Relaxed structures: P-3m1 SiTe2(0001) on P63/mmc GaS(0001)

12 cells of SiTe2(0001) on 13 of GaS(0001), with [1-100] along [7-5-20]; the film is strained by −1.6% and −1.6% in the plane and +1.8% along its normal. The learned potential PET-MAD placed the film on the substrate, for up to three pairs of terminations. DFT then relaxed up to 6 Å on each side of the interface, with the rest of the substrate held and the rest of the film rigid, and the same atoms of each slab alone.

The interface (78 Ga, 78 S, 24 Si and 48 Te atoms), relaxed in r2SCAN+rVV10:
228
Lattice="-3.5784 12.3959 0 -8.946 -9.2969 0 0 0 48" pbc="T T F"
S -8.946 -7.228 7.207
S -7.157 -4.129 7.207
S -8.946 -1.03 7.207
S -5.367 -1.03 7.207
S -1.789 -1.03 7.207
S -10.735 2.069 7.207
S -7.157 2.069 7.207
S -3.578 2.069 7.207
S -8.946 5.168 7.207
S -5.367 5.168 7.207
S -1.789 5.168 7.207
S -7.157 8.267 7.207
S -3.578 8.267 7.207
Ga -8.946 -5.162 8.288
Ga -5.368 -5.162 8.288
Ga -10.735 -2.063 8.288
Ga -7.157 -2.063 8.288
Ga -3.579 -2.063 8.288
Ga -8.946 1.036 8.288
Ga -5.368 1.036 8.288
Ga -1.789 1.036 8.288
Ga -10.735 4.135 8.288
Ga -7.157 4.135 8.288
Ga -3.578 4.135 8.288
Ga -5.368 7.234 8.288
Ga -3.578 10.333 8.288
Ga -8.944 -5.165 10.733
Ga -5.366 -5.165 10.733
Ga -10.733 -2.067 10.733
Ga -7.155 -2.066 10.733
Ga -3.577 -2.067 10.733
Ga -8.944 1.032 10.733
Ga -5.366 1.032 10.733
Ga -1.787 1.032 10.733
Ga -10.733 4.131 10.733
Ga -7.155 4.131 10.733
Ga -3.576 4.131 10.733
Ga -5.366 7.23 10.733
Ga -3.576 10.329 10.733
S -8.946 -7.231 11.81
S -7.157 -4.132 11.81
S -8.946 -1.033 11.81
S -5.368 -1.033 11.81
S -1.789 -1.033 11.81
S -10.735 2.066 11.81
S -7.157 2.066 11.81
S -3.578 2.066 11.81
S -8.946 5.165 11.81
S -5.368 5.165 11.81
S -1.789 5.165 11.81
S -7.157 8.264 11.81
S -3.578 8.264 11.81
S -8.946 -5.165 14.961
S -5.368 -5.165 14.961
S -10.735 -2.066 14.961
S -7.157 -2.066 14.961
S -3.578 -2.066 14.961
S -8.946 1.033 14.961
S -5.368 1.033 14.961
S -1.789 1.033 14.961
S -10.735 4.132 14.961
S -7.157 4.132 14.961
S -3.578 4.132 14.961
S -5.368 7.231 14.961
S -3.578 10.33 14.961
Ga -8.946 -7.231 16.034
Ga -7.157 -4.132 16.034
Ga -8.946 -1.033 16.034
Ga -5.368 -1.033 16.034
Ga -1.789 -1.033 16.034
Ga -10.735 2.066 16.034
Ga -7.157 2.066 16.034
Ga -3.578 2.066 16.034
Ga -8.946 5.165 16.034
Ga -5.368 5.165 16.034
Ga -1.789 5.165 16.034
Ga -7.157 8.264 16.034
Ga -3.578 8.264 16.034
Ga -8.946 -7.231 18.471
Ga -7.157 -4.132 18.471
Ga -8.946 -1.033 18.471
Ga -5.368 -1.033 18.471
Ga -1.789 -1.033 18.471
Ga -10.735 2.066 18.471
Ga -7.157 2.066 18.471
Ga -3.578 2.066 18.471
Ga -8.946 5.165 18.471
Ga -5.368 5.165 18.471
Ga -1.789 5.165 18.471
Ga -7.157 8.264 18.471
Ga -3.578 8.264 18.471
S -8.946 -5.165 19.545
S -5.368 -5.165 19.545
S -10.735 -2.066 19.545
S -7.157 -2.066 19.545
S -3.578 -2.066 19.545
S -8.946 1.033 19.545
S -5.368 1.033 19.545
S -1.789 1.033 19.545
S -10.735 4.132 19.545
S -7.157 4.132 19.545
S -3.578 4.132 19.545
S -5.368 7.231 19.545
S -3.578 10.33 19.545
S -8.946 -7.231 22.696
S -7.157 -4.132 22.696
S -8.946 -1.033 22.696
S -5.368 -1.033 22.696
S -1.789 -1.033 22.696
S -10.735 2.066 22.696
S -7.157 2.066 22.696
S -3.578 2.066 22.696
S -8.946 5.165 22.696
S -5.368 5.165 22.696
S -1.789 5.165 22.696
S -7.157 8.264 22.696
S -3.578 8.264 22.696
Ga -8.944 -5.166 23.761
Ga -5.366 -5.166 23.769
Ga -10.734 -2.063 23.769
Ga -7.157 -2.066 23.769
Ga -3.58 -2.067 23.77
Ga -8.946 1.033 23.772
Ga -5.37 1.032 23.768
Ga -1.791 1.032 23.764
Ga -10.733 4.13 23.77
Ga -7.157 4.132 23.77
Ga -3.579 4.133 23.761
Ga -5.367 7.233 23.769
Ga -3.579 10.33 23.77
Ga -8.938 -5.171 26.189
Ga -5.359 -5.172 26.207
Ga -10.728 -2.057 26.205
Ga -7.154 -2.071 26.207
Ga -3.587 -2.069 26.207
Ga -8.946 1.033 26.214
Ga -5.379 1.033 26.203
Ga -1.8 1.028 26.194
Ga -10.731 4.122 26.208
Ga -7.155 4.135 26.208
Ga -3.58 4.14 26.188
Ga -5.364 7.241 26.206
Ga -3.582 10.331 26.208
S -8.954 -7.239 27.257
S -7.152 -4.144 27.273
S -8.936 -1.036 27.286
S -5.372 -1.031 27.285
S -1.801 -1.033 27.277
S -10.741 2.06 27.289
S -7.159 2.074 27.287
S -3.586 2.075 27.256
S -8.946 5.16 27.285
S -5.361 5.175 27.272
S -1.78 5.163 27.252
S -7.155 8.264 27.289
S -3.572 8.267 27.283
Te -8.578 -6.694 30.94
Te -7.698 -3.09 30.912
Te -4.098 -2.06 30.899
Te -10.381 -0.517 30.895
Te -6.784 0.513 30.898
Te -3.193 1.549 30.94
Te -9.47 3.113 30.893
Te -5.888 4.119 30.912
Te -2.326 5.158 30.942
Te -8.581 6.726 30.899
Te -5.006 7.741 30.897
Te -4.097 11.378 30.909
Si -5.62 -3.604 32.522
Si -8.307 -1.023 32.518
Si -4.725 0.004 32.535
Si -10.986 1.56 32.514
Si -7.407 2.59 32.517
Si -10.088 5.178 32.534
Si -6.513 6.208 32.521
Si -2.943 7.242 32.535
Si -5.62 9.821 32.52
Si -9.2 -4.635 32.568
Si -1.143 1.042 32.566
Si -3.832 3.623 32.567
Te -8.923 1.05 34.143
Te -7.117 -5.141 34.17
Te -9.819 -2.55 34.168
Te -6.238 -1.535 34.154
Te -2.658 -0.518 34.169
Te -5.351 2.068 34.167
Te -1.761 3.112 34.196
Te -11.589 3.625 34.166
Te -8.022 4.662 34.151
Te -4.46 5.701 34.171
Te -7.133 8.278 34.151
Te -3.558 9.315 34.152
Te -8.719 -6.679 37.693
Te -7.824 -3.064 37.693
Te -4.246 -2.031 37.693
Te -10.508 -0.481 37.693
Te -6.93 0.552 37.693
Te -3.351 1.585 37.693
Te -9.613 3.134 37.693
Te -6.035 4.167 37.693
Te -2.457 5.2 37.693
Te -8.719 6.75 37.693
Te -5.141 7.783 37.693
Te -4.246 11.398 37.693
Si -9.322 -4.618 39.34
Si -5.743 -3.585 39.34
Si -8.427 -1.002 39.34
Si -4.849 0.031 39.34
Si -1.27 1.064 39.34
Si -11.111 1.58 39.34
Si -7.533 2.613 39.34
Si -3.954 3.646 39.34
Si -10.216 5.196 39.34
Si -6.638 6.229 39.34
Si -3.06 7.262 39.34
Si -5.744 9.844 39.34
Te -7.232 -5.133 40.971
Te -9.915 -2.551 40.971
Te -6.337 -1.518 40.971
Te -2.759 -0.485 40.971
Te -9.021 1.065 40.971
Te -5.442 2.098 40.971
Te -1.864 3.131 40.971
Te -11.705 3.647 40.971
Te -8.126 4.68 40.971
Te -4.548 5.713 40.971
Te -7.232 8.296 40.971
Te -3.653 9.329 40.971

The strained slab of P-3m1 SiTe2(0001) alone (24 Si and 48 Te atoms), relaxed in r2SCAN+rVV10:
72
Lattice="-3.5784 12.3959 0 -8.946 -9.2969 0 0 0 23.04" pbc="T T F"
Te -8.548 -6.716 6.471
Te -7.653 -3.1 6.471
Te -4.076 -2.068 6.471
Te -10.336 -0.519 6.471
Te -6.759 0.513 6.469
Te -3.181 1.547 6.471
Te -9.444 3.096 6.472
Te -5.865 4.129 6.473
Te -2.285 5.164 6.472
Te -8.548 6.712 6.472
Te -4.97 7.745 6.471
Te -4.076 11.362 6.473
Si -9.168 -4.645 8.094
Si -5.591 -3.611 8.095
Si -8.274 -1.029 8.094
Si -4.697 0.004 8.094
Si -1.118 1.039 8.094
Si -10.958 1.551 8.095
Si -7.38 2.584 8.094
Si -3.8 3.619 8.095
Si -10.065 5.169 8.094
Si -6.484 6.202 8.094
Si -2.906 7.236 8.094
Si -5.591 9.817 8.094
Te -7.097 -5.158 9.72
Te -9.781 -2.575 9.718
Te -6.204 -1.542 9.719
Te -2.625 -0.508 9.718
Te -8.887 1.039 9.72
Te -5.308 2.073 9.72
Te -1.729 3.107 9.721
Te -11.572 3.622 9.719
Te -7.992 4.655 9.717
Te -4.413 5.69 9.719
Te -7.098 8.271 9.72
Te -3.521 9.304 9.721
Te -8.611 -6.714 13.204
Te -7.716 -3.098 13.204
Te -4.138 -2.065 13.204
Te -10.4 -0.516 13.204
Te -6.822 0.517 13.204
Te -3.243 1.55 13.204
Te -9.505 3.1 13.204
Te -5.927 4.133 13.204
Te -2.349 5.166 13.204
Te -8.611 6.715 13.204
Te -5.032 7.748 13.204
Te -4.138 11.364 13.204
Si -9.214 -4.652 14.851
Si -5.635 -3.619 14.851
Si -8.319 -1.037 14.851
Si -4.741 -0.004 14.851
Si -1.162 1.029 14.851
Si -11.003 1.546 14.851
Si -7.425 2.579 14.851
Si -3.846 3.612 14.851
Si -10.108 5.161 14.851
Si -6.53 6.194 14.851
Si -2.952 7.227 14.851
Si -5.635 9.81 14.851
Te -7.124 -5.167 16.482
Te -9.807 -2.585 16.482
Te -6.229 -1.552 16.482
Te -2.651 -0.519 16.482
Te -8.913 1.03 16.482
Te -5.334 2.063 16.482
Te -1.756 3.096 16.482
Te -11.597 3.613 16.482
Te -8.018 4.646 16.482
Te -4.44 5.679 16.482
Te -7.124 8.261 16.482
Te -3.545 9.294 16.482
